Relaxed structures: Fm-3m PbF2(111) on R-3 ScCl3(0001)

7 cells of PbF2(111) on 3 of ScCl3(0001), with [12-3] along [10-10]; the film is strained by −0.3% and −0.3% in the plane and +0.4% along its normal. The learned potential PET-MAD placed the film on the substrate, for up to three pairs of terminations. DFT then relaxed up to 6 Å on each side of the interface, with the rest of the substrate held and the rest of the film rigid, and the same atoms of each slab alone.

The interface (72 Cl, 84 F, 42 Pb and 24 Sc atoms), relaxed in r2SCAN+rVV10:
222
Lattice="0 10.9953 0 -9.5222 -5.4976 0 0 0 56" pbc="T T F"
Cl -8.39 -3.798 7.136
Cl -5.442 -1.831 7.137
Cl -8.389 0.133 7.136
Cl -2.041 0.133 7.136
Cl -5.216 1.699 7.136
Cl -8.616 3.667 7.137
Cl -2.268 3.666 7.137
Cl -5.215 5.631 7.136
Cl -2.042 7.197 7.136
Sc -6.352 -3.663 8.554
Sc -6.351 0.001 8.553
Sc -0.003 0.001 8.553
Sc -3.178 1.834 8.554
Sc -3.177 5.499 8.553
Sc -0.004 7.332 8.554
Cl -7.266 -1.836 9.966
Cl -4.305 0.128 9.965
Cl -7.483 1.708 9.968
Cl -1.135 1.708 9.968
Cl -4.091 3.662 9.966
Cl -7.479 5.625 9.965
Cl -1.131 5.625 9.965
Cl -4.309 7.205 9.968
Cl -0.917 9.159 9.966
Cl -8.602 -3.663 13.036
Cl -5.22 -1.714 13.036
Cl -8.397 -0.12 13.036
Cl -2.049 -0.12 13.036
Cl -5.428 1.835 13.036
Cl -8.394 3.783 13.036
Cl -2.046 3.783 13.036
Cl -5.223 5.378 13.036
Cl -2.254 7.332 13.036
Sc -6.348 0 14.449
Sc 0 0 14.449
Sc -3.174 5.498 14.449
Sc -3.174 -1.832 14.45
Sc -6.348 3.665 14.45
Sc 0 3.665 14.45
Cl -7.473 -1.712 15.864
Cl -4.303 -0.118 15.864
Cl -7.269 1.831 15.864
Cl -0.92 1.831 15.864
Cl -4.299 3.785 15.864
Cl -7.477 5.379 15.864
Cl -1.129 5.379 15.864
Cl -4.094 7.328 15.864
Cl -1.125 9.283 15.864
Cl -8.394 -3.547 18.905
Cl -5.223 -1.953 18.905
Cl -8.602 0.002 18.905
Cl -2.254 0.002 18.905
Cl -5.22 1.951 18.905
Cl -8.397 3.545 18.905
Cl -2.049 3.545 18.905
Cl -5.428 5.5 18.905
Cl -2.046 7.448 18.905
Sc -6.348 -3.665 20.32
Sc -3.174 -1.832 20.318
Sc -3.174 1.833 20.32
Sc -6.348 3.665 20.318
Sc 0 3.665 20.318
Sc 0 7.33 20.32
Cl -7.477 -1.951 21.733
Cl -4.094 -0.002 21.733
Cl -7.473 1.953 21.733
Cl -1.125 1.953 21.733
Cl -4.303 3.547 21.733
Cl -7.269 5.496 21.733
Cl -0.92 5.496 21.733
Cl -4.299 7.45 21.733
Cl -1.129 9.044 21.733
Cl -2.278 3.642 24.746
Cl -2.029 7.22 24.741
Cl -8.4 -3.776 24.838
Cl -5.44 -1.813 24.843
Cl -8.367 0.126 24.812
Cl -2.058 0.113 24.818
Cl -5.245 1.687 24.819
Cl -8.603 3.687 24.81
Cl -5.241 5.645 24.767
Sc -3.169 5.504 26.129
Sc -0.013 0.006 26.231
Sc -3.194 1.842 26.203
Sc -6.337 7.33 26.236
Sc -0.008 7.332 26.187
Sc -6.359 0.001 26.277
Cl -1.127 5.582 27.537
Cl -1.161 1.713 27.631
Cl -4.103 3.709 27.565
Cl -7.478 5.617 27.645
Cl -4.25 7.211 27.581
Cl -0.941 9.15 27.619
Cl -7.232 -1.857 27.694
Cl -4.328 0.191 27.698
Cl -7.527 1.706 27.662
F -2.709 -0.947 30.424
F -6.783 -0.13 30.423
F -8.162 3.78 30.405
F -9.496 -3.282 30.47
F -4.062 2.969 30.541
F -1.37 6.149 30.547
F -5.47 6.907 30.462
Pb -4.985 -1.716 31.082
Pb -9.058 -0.942 31.097
Pb -2.26 1.409 31.11
Pb -6.354 2.207 31.098
Pb -3.628 5.349 31.117
Pb -7.702 6.131 31.113
Pb -0.901 8.498 31.112
F -7.245 -2.483 32.018
F -0.453 -0.162 32.031
F -4.525 0.604 32.013
F -8.582 1.43 32.02
F -1.795 3.774 32.014
F -5.905 4.564 32.022
F -3.199 7.711 32.016
F -4.983 -1.719 33.539
F -9.061 -0.932 33.53
F -2.259 1.425 33.547
F -6.332 2.206 33.545
F -3.619 5.345 33.535
F -7.701 6.14 33.569
F -0.907 8.479 33.563
Pb -7.243 -2.506 34.468
Pb -0.444 -0.151 34.48
Pb -4.529 0.636 34.465
Pb -8.607 1.418 34.47
Pb -1.8 3.776 34.465
Pb -5.891 4.56 34.472
Pb -3.171 7.709 34.468
F -9.514 -3.292 35.334
F -2.713 -0.936 35.334
F -6.794 -0.151 35.334
F -4.073 2.991 35.334
F -8.154 3.776 35.334
F -1.353 6.132 35.334
F -5.434 6.917 35.334
F -7.247 -2.507 37.033
F -0.446 -0.15 37.033
F -4.527 0.635 37.033
F -8.608 1.42 37.033
F -1.806 3.776 37.033
F -5.887 4.562 37.033
F -3.167 7.703 37.033
Pb -9.512 -3.294 37.891
Pb -2.711 -0.938 37.891
Pb -6.792 -0.152 37.891
Pb -4.071 2.989 37.891
Pb -8.152 3.774 37.891
Pb -1.351 6.131 37.891
Pb -5.432 6.916 37.891
F -4.98 -1.722 38.75
F -9.061 -0.936 38.75
F -2.26 1.42 38.75
F -6.34 2.205 38.75
F -3.62 5.347 38.75
F -7.701 6.132 38.75
F -0.899 8.488 38.75
F -9.515 -3.292 40.45
F -2.713 -0.936 40.45
F -6.794 -0.15 40.45
F -4.073 2.991 40.45
F -8.154 3.776 40.45
F -1.353 6.133 40.45
F -5.434 6.918 40.45
Pb -4.978 -1.723 41.307
Pb -9.059 -0.938 41.307
Pb -2.257 1.418 41.307
Pb -6.338 2.204 41.307
Pb -3.618 5.345 41.307
Pb -7.699 6.131 41.307
Pb -0.897 8.487 41.307
F -7.247 -2.507 42.166
F -0.446 -0.151 42.166
F -4.527 0.634 42.166
F -8.608 1.42 42.166
F -1.806 3.776 42.166
F -5.887 4.561 42.166
F -3.166 7.703 42.166
F -4.98 -1.721 43.866
F -9.061 -0.936 43.866
F -2.26 1.42 43.866
F -6.341 2.206 43.866
F -3.62 5.347 43.866
F -7.701 6.133 43.866
F -0.899 8.489 43.866
Pb -7.249 -2.504 44.742
Pb -0.447 -0.148 44.742
Pb -4.528 0.637 44.742
Pb -8.609 1.422 44.742
Pb -1.808 3.778 44.742
Pb -5.888 4.564 44.742
Pb -3.168 7.705 44.742
F -9.513 -3.287 45.671
F -2.712 -0.931 45.671
F -6.793 -0.146 45.671
F -4.072 2.996 45.671
F -8.153 3.781 45.671
F -1.352 6.137 45.671
F -5.433 6.923 45.671
F -7.247 -2.503 47.208
F -0.445 -0.147 47.208
F -4.526 0.638 47.208
F -8.607 1.423 47.208
F -1.805 3.78 47.208
F -5.886 4.565 47.208
F -3.166 7.707 47.208
Pb -9.515 -3.294 48.14
Pb -2.713 -0.938 48.14
Pb -6.794 -0.152 48.14
Pb -4.074 2.989 48.14
Pb -8.155 3.775 48.14
Pb -1.353 6.131 48.14
Pb -5.434 6.916 48.14
F -4.979 -1.717 48.818
F -9.06 -0.932 48.818
F -2.259 1.425 48.818
F -6.339 2.21 48.818
F -3.619 5.351 48.818
F -7.7 6.137 48.818
F -0.898 8.493 48.818

The strained slab of Fm-3m PbF2(111) alone (84 F and 42 Pb atoms), relaxed in r2SCAN+rVV10:
126
Lattice="0 10.9953 0 -9.5222 -5.4976 0 0 0 32" pbc="T T F"
F -9.509 -3.29 6.824
F -2.702 -0.938 6.83
F -6.78 -0.146 6.821
F -4.063 2.987 6.826
F -8.146 3.772 6.839
F -1.338 6.13 6.831
F -5.422 6.915 6.818
Pb -4.97 -1.724 7.489
Pb -9.048 -0.937 7.482
Pb -2.248 1.421 7.487
Pb -6.327 2.209 7.489
Pb -3.604 5.343 7.481
Pb -7.694 6.133 7.481
Pb -0.889 8.484 7.483
F -7.232 -2.503 8.407
F -0.433 -0.152 8.406
F -4.508 0.639 8.405
F -8.59 1.426 8.404
F -1.786 3.78 8.407
F -5.871 4.569 8.401
F -3.149 7.704 8.407
F -4.961 -1.724 9.932
F -9.041 -0.936 9.925
F -2.244 1.416 9.93
F -6.326 2.208 9.931
F -3.597 5.35 9.924
F -7.689 6.13 9.924
F -0.88 8.487 9.925
Pb -7.235 -2.509 10.864
Pb -0.433 -0.156 10.865
Pb -4.517 0.634 10.865
Pb -8.596 1.42 10.865
Pb -1.79 3.776 10.864
Pb -5.875 4.564 10.86
Pb -3.147 7.704 10.866
F -9.505 -3.293 11.732
F -2.703 -0.937 11.732
F -6.784 -0.152 11.732
F -4.064 2.99 11.732
F -8.145 3.775 11.732
F -1.343 6.131 11.732
F -5.424 6.916 11.732
F -7.238 -2.508 13.432
F -0.436 -0.151 13.432
F -4.517 0.634 13.432
F -8.598 1.419 13.432
F -1.796 3.775 13.432
F -5.878 4.561 13.432
F -3.157 7.702 13.432
Pb -9.503 -3.295 14.289
Pb -2.701 -0.939 14.289
Pb -6.782 -0.153 14.289
Pb -4.062 2.988 14.289
Pb -8.143 3.773 14.289
Pb -1.341 6.13 14.289
Pb -5.422 6.915 14.289
F -4.97 -1.723 15.149
F -9.051 -0.937 15.149
F -2.25 1.419 15.149
F -6.331 2.204 15.149
F -3.61 5.346 15.149
F -7.691 6.131 15.149
F -0.889 8.487 15.149
F -9.505 -3.293 16.848
F -2.703 -0.937 16.848
F -6.784 -0.151 16.848
F -4.064 2.99 16.848
F -8.145 3.775 16.848
F -1.343 6.131 16.848
F -5.424 6.917 16.848
Pb -4.968 -1.724 17.706
Pb -9.049 -0.939 17.706
Pb -2.248 1.417 17.706
Pb -6.329 2.203 17.706
Pb -3.608 5.344 17.706
Pb -7.689 6.13 17.706
Pb -0.887 8.486 17.706
F -7.238 -2.508 18.565
F -0.436 -0.152 18.565
F -4.517 0.633 18.565
F -8.598 1.419 18.565
F -1.796 3.775 18.565
F -5.877 4.56 18.565
F -3.157 7.702 18.565
F -4.971 -1.722 20.264
F -9.052 -0.937 20.264
F -2.25 1.419 20.264
F -6.331 2.205 20.264
F -3.61 5.346 20.264
F -7.691 6.132 20.264
F -0.89 8.488 20.264
Pb -7.239 -2.506 21.14
Pb -0.438 -0.149 21.14
Pb -4.518 0.636 21.14
Pb -8.599 1.421 21.14
Pb -1.798 3.777 21.14
Pb -5.879 4.563 21.14
Pb -3.158 7.704 21.14
F -9.504 -3.288 22.07
F -2.702 -0.932 22.07
F -6.783 -0.147 22.07
F -4.062 2.995 22.07
F -8.143 3.78 22.07
F -1.342 6.136 22.07
F -5.423 6.921 22.07
F -7.237 -2.504 23.606
F -0.435 -0.148 23.606
F -4.516 0.637 23.606
F -8.597 1.423 23.606
F -1.796 3.779 23.606
F -5.877 4.564 23.606
F -3.156 7.706 23.606
Pb -9.505 -3.295 24.538
Pb -2.704 -0.939 24.538
Pb -6.785 -0.153 24.538
Pb -4.064 2.988 24.538
Pb -8.145 3.774 24.538
Pb -1.343 6.13 24.538
Pb -5.424 6.915 24.538
F -4.969 -1.718 25.217
F -9.05 -0.933 25.217
F -2.249 1.424 25.217
F -6.33 2.209 25.217
F -3.609 5.35 25.217
F -7.69 6.136 25.217
F -0.888 8.492 25.217
